Relaxed structures from a DFT study of P on Ge's site at the Lomer edge dislocation in Ge (Fd-3m)

They can include metastable forms and reference structures, such as a clean host or a free molecule. Learned potentials proposed many of the starting structures, and made any amorphous part.

The defect in the dipole's cell (Ge559P, charge +1), relaxed in r2SCAN:
560
Lattice="19.962 -20.1924 -2.0262 19.9653 20.1924 1.9898 0 0 16.0607" pbc="T T T"
Ge 20.047 -18.034 -0.018
Ge 22.152 -16.59 -0.021
Ge 18.168 -16.55 -0.018
Ge 20.487 -12.272 -0.019
Ge 24.499 -12.271 -0.024
Ge 16.585 -12.212 -0.014
Ge 12.657 -12.087 -0.011
Ge 10.644 -10.762 -0.01
Ge 14.66 -10.764 -0.013
Ge 18.557 -10.794 -0.016
Ge 22.497 -10.821 -0.023
Ge 26.568 -10.847 -0.026
Ge 8.651 -6.773 -0.009
Ge 12.643 -6.772 -0.012
Ge 16.518 -6.609 -0.014
Ge 20.392 -6.493 -0.02
Ge 24.425 -6.453 -0.024
Ge 28.556 -6.307 -0.028
Ge 32.656 -6.306 -0.031
Ge 10.646 -5.473 -0.01
Ge 6.793 -5.259 -0.009
Ge 14.507 -5.265 -0.012
Ge 18.354 -5.058 -0.018
Ge 22.333 -5.035 -0.021
Ge 26.397 -4.956 -0.026
Ge 34.808 -4.951 -0.033
Ge 30.604 -4.773 -0.029
Ge 9.401 -1.309 -0.01
Ge 11.893 -1.31 -0.01
Ge 5.638 -0.819 -0.006
Ge 15.653 -0.822 -0.016
Ge 1.606 -0.741 -0.003
Ge 19.685 -0.748 -0.018
Ge 23.725 -0.694 -0.021
Ge 37.492 -0.691 -0.036
Ge 27.829 -0.553 -0.025
Ge 33.385 -0.552 -0.032
Ge 19.682 -19.442 1.989
Ge 22.333 -15.156 1.987
Ge 18.353 -15.133 1.991
Ge 20.391 -13.699 1.988
Ge 24.423 -13.737 1.983
Ge 16.515 -13.583 1.994
Ge 10.636 -9.427 1.998
Ge 14.657 -9.425 1.994
Ge 18.557 -9.4 1.992
Ge 22.498 -9.369 1.985
Ge 26.572 -9.343 1.982
Ge 30.615 -9.335 1.979
Ge 8.618 -8.101 2
Ge 12.651 -8.102 1.996
Ge 16.583 -7.98 1.993
Ge 20.486 -7.92 1.989
Ge 24.5 -7.919 1.983
Ge 28.586 -7.825 1.98
Ge 10.647 -4.172 1.998
Ge 6.875 -3.901 2
Ge 14.421 -3.904 1.996
Ge 18.171 -3.641 1.99
Ge 22.153 -3.601 1.986
Ge 26.267 -3.494 1.982
Ge 34.945 -3.491 1.976
Ge 30.606 -3.237 1.979
Ge 8.877 -2.595 1.998
Ge 12.419 -2.599 1.997
Ge 5.201 -2.214 2.003
Ge 16.098 -2.218 1.992
Ge 20.047 -2.156 1.989
Ge 24.067 -2.112 1.986
Ge 37.14 -2.104 1.972
Ge 28.235 -1.968 1.983
Ge 32.973 -1.966 1.975
Ge 8.275 1.973 2.001
Ge 13.017 1.972 1.994
Ge 4.106 2.115 2.005
Ge 17.185 2.111 1.99
Ge 21.207 2.154 1.987
Ge 25.158 2.219 1.985
Ge 36.061 2.22 1.974
Ge 28.835 2.605 1.98
Ge 32.38 2.601 1.98
Ge 10.645 3.241 1.998
Ge 6.304 3.498 2.001
Ge 14.988 3.497 1.994
Ge 19.101 3.599 1.989
Ge 23.083 3.639 1.986
Ge 26.831 3.908 1.982
Ge 34.382 3.904 1.978
Ge 30.608 4.177 1.98
Ge 8.62 7.828 1.999
Ge 12.671 7.828 1.997
Ge 16.756 7.931 2.004
Ge 20.768 7.908 1.985
Ge 24.662 7.997 1.996
Ge 28.598 8.105 1.983
Ge 10.646 9.337 1.997
Ge 14.684 9.347 1.993
Ge 18.776 9.374 1.977
Ge 22.673 9.412 1.976
Ge 26.593 9.43 1.982
Ge 24.75 13.587 1.975
Ge 16.817 13.743 1.985
Ge 20.856 13.684 2.01
Ge 22.91 15.127 2.006
Ge 18.907 15.151 2.014
Ge 20.046 -18.036 3.998
Ge 18.168 -16.551 3.997
Ge 22.151 -16.59 3.994
Ge 20.487 -12.272 3.997
Ge 24.499 -12.271 3.991
Ge 16.585 -12.212 4.001
Ge 12.658 -12.088 4.003
Ge 10.644 -10.763 4.005
Ge 14.66 -10.764 4.002
Ge 18.557 -10.794 3.999
Ge 22.497 -10.821 3.993
Ge 26.568 -10.847 3.989
Ge 8.651 -6.773 4.008
Ge 12.643 -6.772 4.003
Ge 16.518 -6.609 4.001
Ge 20.392 -6.493 3.995
Ge 24.425 -6.453 3.991
Ge 28.556 -6.307 3.988
Ge 32.656 -6.306 3.986
Ge 10.646 -5.473 4.005
Ge 6.793 -5.259 4.009
Ge 14.507 -5.265 4.003
Ge 18.354 -5.058 3.998
Ge 22.333 -5.035 3.994
Ge 26.397 -4.956 3.99
Ge 34.808 -4.951 3.983
Ge 30.604 -4.773 3.986
Ge 9.401 -1.309 4.006
Ge 11.893 -1.31 4.005
Ge 5.638 -0.819 4.013
Ge 15.653 -0.822 3.999
Ge 1.606 -0.741 4.014
Ge 19.685 -0.748 3.997
Ge 23.725 -0.695 3.994
Ge 37.492 -0.69 3.98
Ge 27.829 -0.553 3.991
Ge 33.386 -0.552 3.983
Ge 7.867 0.557 4.009
Ge 13.426 0.557 4.002
Ge 3.763 0.697 4.013
Ge 17.529 0.694 3.997
Ge 21.568 0.746 3.994
Ge 25.6 0.822 3.993
Ge 35.614 0.824 3.982
Ge 29.36 1.315 3.987
Ge 31.852 1.314 3.987
Ge 10.644 4.776 4.005
Ge 6.435 4.96 4.009
Ge 14.855 4.959 4.002
Ge 18.919 5.031 3.997
Ge 22.902 5.055 3.994
Ge 26.747 5.27 3.989
Ge 34.47 5.265 3.985
Ge 30.61 5.477 3.987
Ge 8.593 6.309 4.006
Ge 12.696 6.308 4.004
Ge 16.83 6.452 4
Ge 20.861 6.486 3.996
Ge 24.732 6.612 3.991
Ge 28.612 6.775 3.989
Ge 32.607 6.775 3.985
Ge 14.701 10.845 4.002
Ge 18.779 10.834 3.998
Ge 22.672 10.822 3.992
Ge 26.575 10.764 3.991
Ge 24.66 12.238 3.992
Ge 16.766 12.298 4.001
P 20.767 12.268 3.995
Ge 12.682 12.37 4.003
Ge 19.099 16.608 3.999
Ge 23.089 16.565 3.995
Ge 21.208 18.045 3.995
Ge 19.682 -19.447 6.003
Ge 22.333 -15.157 6.002
Ge 18.353 -15.135 6.006
Ge 20.391 -13.7 6.003
Ge 24.423 -13.738 5.999
Ge 16.516 -13.584 6.009
Ge 10.648 -9.428 6.013
Ge 14.662 -9.425 6.009
Ge 18.558 -9.4 6.007
Ge 22.497 -9.369 6
Ge 26.568 -9.343 5.997
Ge 30.605 -9.334 5.994
Ge 8.636 -8.102 6.016
Ge 12.658 -8.102 6.011
Ge 16.586 -7.979 6.009
Ge 20.486 -7.92 6.004
Ge 24.498 -7.919 5.999
Ge 28.58 -7.825 5.996
Ge 10.645 -4.172 6.013
Ge 6.874 -3.902 6.018
Ge 14.421 -3.904 6.01
Ge 18.171 -3.641 6.005
Ge 22.153 -3.601 6.001
Ge 26.267 -3.494 5.997
Ge 34.948 -3.493 5.992
Ge 30.607 -3.238 5.994
Ge 8.875 -2.595 6.014
Ge 12.418 -2.599 6.012
Ge 5.19 -2.226 6.013
Ge 16.098 -2.218 6.007
Ge 20.047 -2.156 6.004
Ge 24.067 -2.112 6.002
Ge 37.153 -2.123 5.978
Ge 28.236 -1.968 5.998
Ge 32.976 -1.968 5.99
Ge 8.274 1.972 6.017
Ge 13.016 1.972 6.009
Ge 4.105 2.114 6.021
Ge 17.185 2.111 6.005
Ge 21.207 2.154 6.002
Ge 25.158 2.219 6
Ge 36.061 2.22 5.989
Ge 28.835 2.605 5.995
Ge 32.38 2.6 5.995
Ge 10.645 3.24 6.013
Ge 6.303 3.497 6.016
Ge 14.988 3.496 6.009
Ge 19.101 3.599 6.006
Ge 23.083 3.639 6.003
Ge 26.831 3.908 5.996
Ge 34.382 3.904 5.993
Ge 30.608 4.176 5.994
Ge 8.62 7.828 6.014
Ge 12.671 7.828 6.01
Ge 16.757 7.931 5.997
Ge 20.768 7.908 6.006
Ge 24.662 7.997 5.987
Ge 28.598 8.105 5.996
Ge 10.646 9.337 6.013
Ge 14.684 9.347 6.012
Ge 18.776 9.374 6.02
Ge 22.674 9.412 6.009
Ge 26.593 9.43 6
Ge 24.749 13.587 6.008
Ge 16.818 13.744 6.017
Ge 20.856 13.684 5.983
Ge 22.91 15.128 5.983
Ge 18.908 15.151 5.983
Ge 20.047 -18.039 8.012
Ge 18.168 -16.554 8.012
Ge 22.151 -16.593 8.009
Ge 20.487 -12.272 8.011
Ge 24.498 -12.271 8.006
Ge 16.586 -12.213 8.016
Ge 12.66 -12.088 8.018
Ge 10.647 -10.764 8.021
Ge 14.662 -10.765 8.017
Ge 18.558 -10.794 8.014
Ge 22.496 -10.821 8.008
Ge 26.567 -10.847 8.004
Ge 8.652 -6.772 8.024
Ge 12.644 -6.771 8.019
Ge 16.519 -6.609 8.016
Ge 20.392 -6.493 8.011
Ge 24.425 -6.452 8.006
Ge 28.555 -6.307 8.003
Ge 32.656 -6.306 8.001
Ge 10.647 -5.473 8.021
Ge 6.788 -5.264 8.024
Ge 14.508 -5.264 8.018
Ge 18.354 -5.057 8.013
Ge 22.332 -5.034 8.01
Ge 26.396 -4.956 8.005
Ge 34.813 -4.956 7.999
Ge 30.604 -4.773 8.002
Ge 9.4 -1.309 8.022
Ge 11.893 -1.31 8.02
Ge 5.632 -0.826 8.024
Ge 15.653 -0.822 8.014
Ge 1.606 -0.747 8.029
Ge 19.685 -0.748 8.012
Ge 23.725 -0.694 8.009
Ge 37.497 -0.702 7.99
Ge 27.829 -0.553 8.006
Ge 33.386 -0.554 7.998
Ge 7.863 0.554 8.023
Ge 13.426 0.557 8.016
Ge 3.761 0.694 8.027
Ge 17.529 0.694 8.012
Ge 21.568 0.747 8.01
Ge 25.6 0.822 8.008
Ge 35.619 0.816 7.992
Ge 29.36 1.315 8.002
Ge 31.852 1.313 8.002
Ge 10.645 4.776 8.02
Ge 6.434 4.959 8.024
Ge 14.858 4.964 8.013
Ge 18.92 5.034 8.011
Ge 22.902 5.057 8.009
Ge 26.742 5.276 7.999
Ge 34.471 5.263 8.001
Ge 30.61 5.478 8.001
Ge 8.593 6.309 8.021
Ge 12.697 6.309 8.019
Ge 16.835 6.461 8.012
Ge 20.862 6.487 8.018
Ge 24.727 6.621 8
Ge 28.611 6.776 8.004
Ge 32.607 6.774 8.001
Ge 14.679 10.849 8.02
Ge 18.746 10.821 8.025
Ge 22.704 10.794 8.019
Ge 26.598 10.767 8.009
Ge 24.675 12.213 8.012
Ge 16.747 12.273 8.021
Ge 20.763 12.251 8.007
Ge 12.666 12.368 8.02
Ge 23.073 16.543 8.008
Ge 19.115 16.58 8.009
Ge 21.207 18.039 8.008
Ge 19.682 -19.446 10.022
Ge 22.332 -15.158 10.017
Ge 18.354 -15.135 10.02
Ge 20.391 -13.7 10.018
Ge 24.422 -13.738 10.014
Ge 16.516 -13.584 10.023
Ge 10.649 -9.428 10.028
Ge 14.663 -9.425 10.024
Ge 18.558 -9.4 10.022
Ge 22.497 -9.369 10.015
Ge 26.567 -9.343 10.012
Ge 30.605 -9.334 10.009
Ge 8.636 -8.104 10.03
Ge 12.659 -8.102 10.026
Ge 16.587 -7.979 10.024
Ge 20.486 -7.92 10.019
Ge 24.498 -7.919 10.014
Ge 28.579 -7.826 10.01
Ge 10.647 -4.171 10.029
Ge 6.873 -3.902 10.03
Ge 14.421 -3.903 10.026
Ge 18.171 -3.641 10.02
Ge 22.153 -3.601 10.017
Ge 26.267 -3.494 10.013
Ge 34.947 -3.493 10.006
Ge 30.606 -3.237 10.009
Ge 8.875 -2.596 10.029
Ge 12.419 -2.598 10.028
Ge 5.193 -2.221 10.034
Ge 16.098 -2.218 10.022
Ge 20.047 -2.155 10.02
Ge 24.067 -2.111 10.017
Ge 37.146 -2.113 10.002
Ge 28.236 -1.968 10.013
Ge 32.975 -1.969 10.006
Ge 8.272 1.97 10.031
Ge 13.017 1.974 10.023
Ge 4.105 2.112 10.036
Ge 17.185 2.112 10.019
Ge 21.207 2.156 10.016
Ge 25.158 2.221 10.014
Ge 36.064 2.211 10.004
Ge 28.834 2.607 10.007
Ge 32.379 2.599 10.009
Ge 10.645 3.239 10.028
Ge 6.302 3.496 10.031
Ge 14.989 3.499 10.022
Ge 19.101 3.6 10.02
Ge 23.084 3.64 10.017
Ge 26.829 3.912 10.008
Ge 34.385 3.898 10.008
Ge 30.609 4.177 10.009
Ge 8.618 7.828 10.029
Ge 12.668 7.827 10.026
Ge 16.751 7.921 10.024
Ge 20.767 7.919 10.02
Ge 24.671 7.981 10.015
Ge 28.601 8.104 10.012
Ge 10.643 9.336 10.028
Ge 14.681 9.344 10.026
Ge 18.754 9.365 10.028
Ge 22.696 9.395 10.022
Ge 26.596 9.426 10.015
Ge 24.741 13.586 10.017
Ge 16.825 13.742 10.026
Ge 20.86 13.707 10.012
Ge 22.902 15.133 10.018
Ge 18.916 15.157 10.021
Ge 20.046 -18.036 12.027
Ge 18.168 -16.551 12.028
Ge 22.151 -16.59 12.024
Ge 20.487 -12.272 12.026
Ge 24.498 -12.271 12.021
Ge 16.586 -12.213 12.031
Ge 12.66 -12.089 12.033
Ge 10.647 -10.764 12.035
Ge 14.662 -10.765 12.031
Ge 18.557 -10.794 12.029
Ge 22.496 -10.821 12.023
Ge 26.567 -10.847 12.019
Ge 8.652 -6.773 12.037
Ge 12.644 -6.771 12.034
Ge 16.519 -6.609 12.031
Ge 20.392 -6.493 12.026
Ge 24.424 -6.452 12.021
Ge 28.554 -6.307 12.018
Ge 32.656 -6.306 12.014
Ge 10.647 -5.473 12.036
Ge 6.788 -5.265 12.037
Ge 14.508 -5.264 12.033
Ge 18.354 -5.057 12.028
Ge 22.332 -5.035 12.024
Ge 26.396 -4.956 12.02
Ge 34.812 -4.956 12.013
Ge 30.604 -4.773 12.016
Ge 9.401 -1.309 12.036
Ge 11.893 -1.308 12.035
Ge 5.632 -0.825 12.044
Ge 15.653 -0.821 12.03
Ge 1.606 -0.747 12.043
Ge 19.685 -0.747 12.027
Ge 23.726 -0.693 12.024
Ge 37.496 -0.702 12.014
Ge 27.829 -0.551 12.021
Ge 33.384 -0.553 12.013
Ge 7.864 0.555 12.04
Ge 13.427 0.559 12.032
Ge 3.761 0.694 12.044
Ge 17.529 0.696 12.028
Ge 21.569 0.748 12.025
Ge 25.6 0.824 12.023
Ge 35.618 0.816 12.016
Ge 29.357 1.319 12.017
Ge 31.85 1.314 12.018
Ge 10.644 4.776 12.035
Ge 6.434 4.959 12.039
Ge 14.854 4.958 12.032
Ge 18.919 5.034 12.027
Ge 22.901 5.057 12.024
Ge 26.749 5.268 12.019
Ge 34.472 5.263 12.014
Ge 30.611 5.477 12.017
Ge 8.592 6.309 12.037
Ge 12.695 6.308 12.034
Ge 16.827 6.452 12.03
Ge 20.861 6.489 12.026
Ge 24.736 6.609 12.021
Ge 28.613 6.774 12.019
Ge 32.609 6.773 12.015
Ge 14.68 10.85 12.033
Ge 18.753 10.825 12.029
Ge 22.699 10.797 12.023
Ge 26.598 10.767 12.021
Ge 24.673 12.212 12.022
Ge 16.749 12.272 12.031
Ge 20.767 12.268 12.026
Ge 12.667 12.367 12.034
Ge 19.103 16.594 12.029
Ge 23.083 16.554 12.026
Ge 21.206 18.038 12.026
Ge 19.682 -19.442 14.036
Ge 22.333 -15.156 14.032
Ge 18.353 -15.133 14.036
Ge 20.391 -13.699 14.033
Ge 24.423 -13.737 14.029
Ge 16.515 -13.583 14.039
Ge 10.648 -9.428 14.042
Ge 14.662 -9.426 14.039
Ge 18.558 -9.4 14.037
Ge 22.497 -9.369 14.03
Ge 26.568 -9.343 14.027
Ge 30.605 -9.334 14.024
Ge 8.636 -8.103 14.044
Ge 12.659 -8.102 14.041
Ge 16.586 -7.98 14.039
Ge 20.486 -7.92 14.034
Ge 24.498 -7.919 14.029
Ge 28.579 -7.825 14.025
Ge 10.646 -4.172 14.043
Ge 6.874 -3.902 14.042
Ge 14.421 -3.903 14.041
Ge 18.171 -3.641 14.035
Ge 22.153 -3.601 14.032
Ge 26.267 -3.494 14.027
Ge 34.948 -3.493 14.02
Ge 30.607 -3.237 14.024
Ge 8.875 -2.595 14.043
Ge 12.418 -2.598 14.043
Ge 16.098 -2.218 14.037
Ge 20.047 -2.155 14.035
Ge 24.067 -2.111 14.032
Ge 37.153 -2.122 14.026
Ge 28.236 -1.967 14.028
Ge 32.975 -1.967 14.021
Ge 8.275 1.973 14.046
Ge 13.018 1.974 14.041
Ge 17.185 2.112 14.036
Ge 21.207 2.156 14.033
Ge 25.158 2.221 14.031
Ge 36.061 2.22 14.02
Ge 28.833 2.608 14.028
Ge 32.379 2.601 14.025
Ge 10.646 3.241 14.043
Ge 6.303 3.497 14.046
Ge 14.989 3.499 14.041
Ge 19.1 3.6 14.035
Ge 23.083 3.641 14.032
Ge 26.829 3.912 14.03
Ge 34.382 3.904 14.023
Ge 30.608 4.177 14.026
Ge 8.618 7.828 14.044
Ge 12.668 7.827 14.041
Ge 16.75 7.921 14.037
Ge 20.767 7.919 14.031
Ge 24.671 7.982 14.028
Ge 28.601 8.104 14.027
Ge 10.643 9.336 14.042
Ge 14.681 9.344 14.039
Ge 18.754 9.365 14.029
Ge 22.696 9.395 14.023
Ge 26.596 9.426 14.027
Ge 24.741 13.586 14.026
Ge 16.825 13.742 14.036
Ge 20.86 13.707 14.042
Ge 22.902 15.132 14.032
Ge 18.916 15.157 14.035
Ge 5.19 -2.226 14.054
Ge 4.105 2.114 14.05
Ge 13.426 0.557 16.047
Ge 17.529 0.694 16.043
Ge 21.568 0.747 16.039
Ge 25.6 0.822 16.038
Ge 35.614 0.824 16.026
Ge 29.359 1.316 16.033
Ge 31.851 1.314 16.033
Ge 18.92 5.034 16.043
Ge 22.902 5.057 16.04
Ge 26.742 5.276 16.04
Ge 34.47 5.265 16.031
Ge 30.609 5.478 16.033
Ge 12.697 6.309 16.049
Ge 16.835 6.461 16.049
Ge 20.862 6.487 16.035
Ge 24.726 6.621 16.043
Ge 28.611 6.776 16.035
Ge 32.606 6.775 16.031
Ge 14.679 10.849 16.046
Ge 18.746 10.821 16.033
Ge 22.704 10.794 16.027
Ge 26.599 10.766 16.034
Ge 20.763 12.25 16.046
Ge 24.675 12.213 16.031
Ge 16.746 12.273 16.041
Ge 12.666 12.368 16.048
Ge 23.073 16.543 16.044
Ge 19.115 16.58 16.049
Ge 21.207 18.039 16.044
Ge 7.867 0.557 16.054
Ge 3.763 0.697 16.058
Ge 10.645 4.777 16.051
Ge 6.435 4.96 16.054
Ge 14.858 4.964 16.051
Ge 8.593 6.309 16.052
